Relaxed surfaces of CrTiSn4 (F222)

Miller indices refer to the conventional cell with roughly a = 5.7 Å, b = 9.8 Å, c = 18.9 Å. A slab's termination, or an adsorbate's site, needn't be the most stable one. Unless it was free, the lattice is the bulk crystal's, which may come from another functional.

A (011) slab (16 Cr, 64 Sn and 16 Ti atoms), relaxed in r2SCAN:
96
Lattice="10.6345 0 0 0 11.1967 0 0 0 30.7681" pbc="T T F"
Sn 7.063 1.406 7.402
Sn 7.063 7.004 7.402
Sn 1.813 2.862 7.525
Sn 1.813 8.461 7.525
Ti 7.342 4.205 7.81
Ti 7.342 9.803 7.81
Cr 2.042 0.014 7.903
Sn 4.579 4.244 7.912
Cr 2.042 5.613 7.903
Sn 4.579 9.843 7.912
Sn 9.823 5.527 8.135
Sn 9.823 11.125 8.135
Sn 3.834 1.438 9.495
Sn 9.095 2.758 9.472
Sn 3.834 7.036 9.495
Sn 9.095 8.356 9.472
Ti 0.877 1.362 9.926
Ti 0.877 6.96 9.926
Cr 6.222 2.858 9.968
Cr 6.222 8.456 9.968
Sn 6.866 0.032 10.249
Sn 6.866 5.63 10.249
Sn 1.615 4.167 10.334
Sn 1.615 9.766 10.334
Sn 4.358 4.209 11.684
Sn 9.693 5.556 11.711
Sn 4.358 9.807 11.684
Sn 9.693 11.154 11.711
Cr 10.442 2.76 12.048
Cr 10.442 8.358 12.048
Ti 5.111 1.416 12.122
Ti 5.111 7.014 12.122
Sn 2.236 1.398 12.449
Sn 2.236 6.997 12.449
Sn 7.537 2.804 12.52
Sn 7.537 8.402 12.52
Sn 1.449 4.196 13.934
Sn 6.801 5.588 13.933
Sn 1.449 9.795 13.934
Sn 6.801 11.187 13.933
Cr 3.93 5.581 14.194
Cr 3.93 11.18 14.194
Ti 9.221 4.184 14.257
Ti 9.221 9.782 14.257
Sn 9.873 1.378 14.605
Sn 4.518 2.814 14.613
Sn 9.873 6.976 14.605
Sn 4.518 8.412 14.613
Sn 2.125 1.378 16.163
Sn 7.48 2.814 16.155
Sn 2.125 6.976 16.163
Sn 7.48 8.412 16.155
Ti 2.776 4.184 16.511
Ti 2.776 9.782 16.511
Cr 8.068 5.581 16.574
Cr 8.068 11.18 16.574
Sn 10.549 4.196 16.834
Sn 5.197 5.588 16.835
Sn 10.549 9.795 16.834
Sn 5.197 11.187 16.835
Sn 4.461 2.804 18.248
Sn 4.461 8.402 18.248
Sn 9.762 1.398 18.319
Sn 9.762 6.997 18.319
Ti 6.887 1.416 18.646
Ti 6.887 7.014 18.646
Cr 1.556 2.76 18.72
Cr 1.556 8.358 18.72
Sn 7.64 4.209 19.084
Sn 2.305 5.556 19.057
Sn 7.64 9.807 19.084
Sn 2.305 11.154 19.057
Sn 10.383 4.167 20.434
Sn 10.383 9.766 20.434
Sn 5.132 0.032 20.519
Sn 5.132 5.63 20.519
Ti 0.487 1.362 20.842
Cr 5.776 2.858 20.8
Ti 0.487 6.96 20.842
Cr 5.776 8.456 20.8
Sn 8.164 1.438 21.273
Sn 2.903 2.758 21.296
Sn 8.164 7.036 21.273
Sn 2.903 8.356 21.296
Sn 2.175 5.527 22.633
Sn 2.175 11.125 22.633
Cr 9.956 0.014 22.865
Sn 7.419 4.244 22.857
Cr 9.956 5.613 22.865
Sn 7.419 9.843 22.857
Ti 4.655 4.205 22.958
Ti 4.655 9.803 22.958
Sn 10.185 2.862 23.243
Sn 10.185 8.461 23.243
Sn 4.935 1.406 23.366
Sn 4.935 7.004 23.366

A (011) slab (16 Cr, 64 Sn and 16 Ti atoms), relaxed in r2SCAN:
96
Lattice="10.6345 0 0 0 11.1967 0 0 0 30.7895" pbc="T T F"
Sn 9.481 4.198 7.368
Sn 9.481 9.797 7.368
Sn 4.167 0.029 7.477
Sn 4.167 5.627 7.477
Sn 6.992 1.443 7.791
Ti 9.778 1.394 7.806
Cr 4.478 2.79 7.85
Sn 6.992 7.042 7.791
Ti 9.778 6.993 7.806
Cr 4.478 8.388 7.85
Sn 1.634 2.727 8.138
Sn 1.634 8.325 8.138
Sn 6.284 4.288 9.3
Sn 6.284 9.886 9.3
Sn 0.9 5.521 9.465
Sn 0.9 11.119 9.465
Cr 8.634 0.062 9.886
Cr 8.634 5.66 9.886
Ti 3.334 4.124 9.969
Ti 3.334 9.723 9.969
Sn 9.183 2.852 10.219
Sn 9.183 8.45 10.219
Sn 3.888 1.329 10.32
Sn 3.888 6.928 10.32
Sn 6.756 1.456 11.695
Sn 1.343 2.803 11.674
Sn 6.756 7.055 11.695
Sn 1.343 8.402 11.674
Ti 7.338 4.238 12.037
Ti 7.338 9.837 12.037
Cr 2.025 5.566 12.181
Cr 2.025 11.165 12.181
Sn 4.496 4.131 12.521
Sn 9.762 5.579 12.512
Sn 4.496 9.73 12.521
Sn 9.762 11.177 12.512
Sn 9.019 2.825 13.886
Sn 9.019 8.423 13.886
Sn 3.716 1.416 13.987
Sn 3.716 7.014 13.987
Ti 0.829 1.393 14.234
Ti 0.829 6.992 14.234
Cr 6.168 2.801 14.385
Cr 6.168 8.399 14.385
Sn 6.713 5.584 14.522
Sn 6.713 11.182 14.522
Sn 1.639 4.168 14.62
Sn 1.639 9.766 14.62
Sn 4.36 4.168 16.169
Sn 4.36 9.766 16.169
Sn 9.921 5.584 16.267
Sn 9.921 11.182 16.267
Cr 10.466 2.801 16.404
Cr 10.466 8.399 16.404
Ti 5.17 1.393 16.555
Ti 5.17 6.992 16.555
Sn 2.283 1.416 16.803
Sn 2.283 7.014 16.803
Sn 7.614 2.825 16.904
Sn 7.614 8.423 16.904
Sn 1.503 4.131 18.269
Sn 6.871 5.579 18.278
Sn 1.503 9.73 18.269
Sn 6.871 11.177 18.278
Cr 3.974 5.566 18.608
Cr 3.974 11.165 18.608
Ti 9.296 4.238 18.752
Ti 9.296 9.837 18.752
Sn 9.878 1.456 19.095
Sn 4.656 2.803 19.116
Sn 9.878 7.055 19.095
Sn 4.656 8.402 19.116
Sn 2.111 1.329 20.469
Sn 2.111 6.928 20.469
Sn 7.45 2.852 20.57
Sn 7.45 8.45 20.57
Ti 2.665 4.124 20.821
Ti 2.665 9.723 20.821
Cr 7.999 0.062 20.903
Cr 7.999 5.66 20.903
Sn 5.099 5.521 21.325
Sn 5.099 11.119 21.325
Sn 10.349 4.288 21.489
Sn 10.349 9.886 21.489
Sn 4.365 2.727 22.652
Sn 4.365 8.325 22.652
Cr 1.521 2.79 22.94
Cr 1.521 8.388 22.94
Ti 6.856 1.394 22.984
Sn 9.642 1.443 22.999
Ti 6.856 6.993 22.984
Sn 9.642 7.042 22.999
Sn 1.832 0.029 23.313
Sn 1.832 5.627 23.313
Sn 7.152 4.198 23.422
Sn 7.152 9.797 23.422

A (001) slab (16 Cr, 64 Sn and 16 Ti atoms), relaxed in r2SCAN with the first 48 atoms held:
96
Lattice="9.9296 0 0 0 11.1967 0 0 0 31.9318" pbc="T T F"
Sn 1.681 0.016 12.003
Sn 3.284 2.783 12.003
Sn 1.681 5.614 12.003
Sn 3.284 8.381 12.003
Sn 8.249 0.016 12.101
Sn 6.646 2.783 12.101
Sn 8.249 5.614 12.101
Sn 6.646 8.381 12.101
Sn 4.974 0.013 13.671
Sn 9.92 2.787 13.671
Sn 4.974 5.611 13.671
Sn 9.92 8.385 13.671
Ti 2.482 4.199 14.331
Ti 2.482 9.797 14.331
Cr 0.088 0.012 14.425
Ti 7.447 1.4 14.422
Cr 4.877 2.788 14.425
Cr 0.088 5.61 14.425
Ti 7.447 6.998 14.422
Cr 4.877 8.386 14.425
Sn 7.447 4.199 15.116
Sn 7.447 9.797 15.116
Sn 2.482 1.4 15.177
Sn 2.482 6.998 15.177
Sn 5.748 1.4 16.754
Sn 9.146 1.4 16.754
Sn 0.877 4.199 16.754
Sn 4.087 4.199 16.754
Sn 5.748 6.998 16.754
Sn 9.146 6.998 16.754
Sn 0.877 9.797 16.754
Sn 4.087 9.797 16.754
Sn 2.482 1.4 18.332
Sn 2.482 6.998 18.332
Sn 7.447 4.199 18.393
Sn 7.447 9.797 18.393
Cr 4.877 0.012 19.084
Ti 7.447 1.4 19.087
Cr 0.088 2.788 19.084
Cr 4.877 5.61 19.084
Ti 7.447 6.998 19.087
Cr 0.088 8.386 19.084
Ti 2.482 4.199 19.178
Ti 2.482 9.797 19.178
Sn 9.92 0.013 19.838
Sn 4.974 2.787 19.838
Sn 9.92 5.611 19.838
Sn 4.974 8.385 19.838
Sn 5.899 4.148 7.241
Sn 8.995 4.25 7.241
Sn 5.899 9.746 7.241
Sn 8.995 9.848 7.241
Sn 0.566 1.447 7.337
Sn 4.398 1.352 7.337
Sn 0.566 7.045 7.337
Sn 4.398 6.951 7.337
Sn 7.447 1.4 8.919
Sn 7.447 6.998 8.919
Sn 2.482 4.199 8.968
Sn 2.482 9.797 8.968
Ti 2.482 1.4 9.536
Ti 2.482 6.998 9.536
Cr 5.072 2.818 9.77
Ti 7.447 4.199 9.787
Cr 9.823 5.58 9.77
Cr 5.072 8.416 9.77
Ti 7.447 9.797 9.787
Cr 9.823 11.178 9.77
Sn 4.951 0.023 10.28
Sn 0.014 2.776 10.28
Sn 4.951 5.622 10.28
Sn 0.014 8.374 10.28
Sn 6.687 0.015 21.406
Sn 8.207 2.784 21.406
Sn 6.687 5.614 21.406
Sn 8.207 8.382 21.406
Sn 3.215 0.007 21.503
Sn 1.75 2.792 21.503
Sn 3.215 5.606 21.503
Sn 1.75 8.39 21.503
Sn 0 0.028 23.635
Sn 4.965 2.772 23.635
Sn 0 5.626 23.635
Sn 4.965 8.37 23.635
Cr 9.88 2.811 23.719
Ti 7.447 4.199 23.721
Cr 5.014 5.587 23.719
Cr 9.88 8.409 23.719
Ti 7.447 9.797 23.721
Cr 5.014 11.185 23.719
Ti 2.482 1.4 23.808
Ti 2.482 6.998 23.808
Sn 7.447 1.4 24.561
Sn 2.482 4.199 24.564
Sn 7.447 6.998 24.561
Sn 2.482 9.797 24.564

A (013) slab (16 Cr, 64 Sn and 16 Ti atoms), relaxed in r2SCAN with the first 48 atoms held:
96
Lattice="11.1967 0 0 0 17.615 0 0 0 28.3112" pbc="T T F"
Cr 5.587 1.193 11.863
Cr 11.185 1.193 11.863
Ti 1.4 10.102 11.867
Ti 6.998 10.102 11.867
Sn 4.199 6.046 12.173
Sn 9.797 6.046 12.173
Sn 2.815 14.812 12.205
Sn 8.414 14.812 12.205
Sn 2.812 0.872 12.553
Sn 8.41 0.872 12.553
Sn 4.199 9.65 12.583
Sn 9.797 9.65 12.583
Sn 5.586 12.561 12.639
Sn 11.184 12.561 12.639
Sn 1.4 3.735 12.651
Sn 6.998 3.735 12.651
Sn 1.4 7.45 13.059
Sn 6.998 7.45 13.059
Sn 5.582 16.167 13.06
Sn 11.181 16.167 13.06
Ti 4.199 3.364 13.238
Ti 9.797 3.364 13.238
Cr 2.811 12.076 13.225
Cr 8.409 12.076 13.225
Cr 2.811 5.539 14.608
Cr 8.409 5.539 14.608
Ti 4.199 14.251 14.595
Ti 9.797 14.251 14.595
Sn 5.582 1.447 14.772
Sn 11.181 1.447 14.772
Sn 1.4 10.165 14.773
Sn 6.998 10.165 14.773
Sn 5.586 5.054 15.193
Sn 11.184 5.054 15.193
Sn 4.199 7.965 15.25
Sn 9.797 7.965 15.25
Sn 1.4 13.88 15.181
Sn 6.998 13.88 15.181
Sn 2.812 16.743 15.28
Sn 8.41 16.743 15.28
Sn 2.815 2.803 15.628
Sn 8.414 2.803 15.628
Sn 4.199 11.569 15.66
Sn 9.797 11.569 15.66
Ti 1.4 7.513 15.966
Ti 6.998 7.513 15.966
Cr 5.587 16.422 15.969
Cr 11.185 16.422 15.969
Sn 1.497 12.795 7.481
Sn 7.096 12.795 7.481
Ti 4.297 12.643 8.042
Ti 9.895 12.643 8.042
Sn 0.111 14.748 9.219
Sn 5.709 14.748 9.219
Cr 2.921 14.693 9.374
Cr 8.519 14.693 9.374
Sn 0.036 10.695 9.465
Sn 5.635 10.695 9.465
Sn 4.208 17.233 10.01
Sn 9.806 17.233 10.01
Sn 2.866 8.069 10.279
Sn 8.464 8.069 10.279
Sn 2.866 11.97 10.33
Sn 8.464 11.97 10.33
Cr 0.034 8.104 10.717
Cr 5.633 8.104 10.717
Ti 1.454 16.749 10.684
Ti 7.052 16.749 10.684
Ti 1.415 0.827 17.136
Ti 7.014 0.827 17.136
Cr 0.016 9.502 17.136
Cr 5.614 9.502 17.136
Sn 2.8 5.603 17.53
Sn 8.398 5.603 17.53
Sn 4.159 14.479 17.525
Sn 9.757 14.479 17.525
Sn 2.851 9.548 17.569
Sn 8.449 9.548 17.569
Sn 4.194 0.382 17.902
Sn 9.793 0.382 17.902
Sn 0.04 3.173 18.023
Sn 5.638 3.173 18.023
Cr 2.833 2.853 18.409
Cr 8.431 2.853 18.409
Sn 5.587 6.837 18.366
Sn 11.186 6.837 18.366
Sn 1.409 15.732 18.398
Sn 7.008 15.732 18.398
Ti 4.217 4.781 19.842
Ti 9.815 4.781 19.842
Sn 1.575 0.721 20.096
Sn 7.173 0.721 20.096
Sn 1.42 4.721 20.361
Sn 7.019 4.721 20.361
Sn 4.307 2.009 20.781
Sn 9.906 2.009 20.781

A (100) slab (8 Cr, 32 Sn and 8 Ti atoms, net moment 0.5 μB), relaxed in r2SCAN with the first 24 atoms held:
48
Lattice="9.9296 0 0 -4.9648 9.4045 0 0 0 24.4855" pbc="T T F"
Ti 7.447 2.37 10.149
Sn 2.482 3.125 10.149
Sn -0.783 4.702 10.149
Sn 5.748 4.702 10.149
Sn 2.482 6.279 10.149
Ti -2.482 7.034 10.149
Sn 8.249 0.049 11.533
Sn 4.974 1.618 11.536
Cr 0.088 2.373 11.537
Cr 4.877 7.032 11.537
Sn -0.01 7.786 11.536
Sn -3.284 9.355 11.533
Ti 2.482 2.278 12.948
Sn 7.447 3.064 12.948
Sn 0.877 4.702 12.948
Sn 4.087 4.702 12.948
Sn -2.482 6.341 12.948
Ti 2.482 7.126 12.948
Sn 6.646 0.049 14.364
Sn -0.01 1.618 14.361
Cr 4.877 2.373 14.36
Cr 0.088 7.032 14.36
Sn 4.974 7.786 14.361
Sn -1.681 9.355 14.364
Sn 7.087 3.154 7.256
Sn -2.122 6.25 7.256
Ti 2.414 2.392 7.439
Sn 4.21 4.626 7.406
Sn 0.754 4.778 7.406
Ti 2.551 7.012 7.439
Sn 6.616 0.088 8.574
Sn -0.138 1.955 8.573
Sn 5.103 7.45 8.573
Sn -1.651 9.317 8.574
Cr 4.876 2.361 8.866
Cr 0.089 7.043 8.866
Ti 7.511 2.541 15.749
Ti -2.546 6.864 15.749
Sn 2.721 2.986 15.932
Sn 5.521 4.63 15.898
Sn -0.557 4.775 15.898
Sn 2.244 6.419 15.932
Sn 8.331 0.199 17.04
Cr 0.308 2.306 17.012
Cr 4.656 7.098 17.012
Sn -3.367 9.205 17.04
Sn 5.255 1.503 17.1
Sn -0.29 7.902 17.1
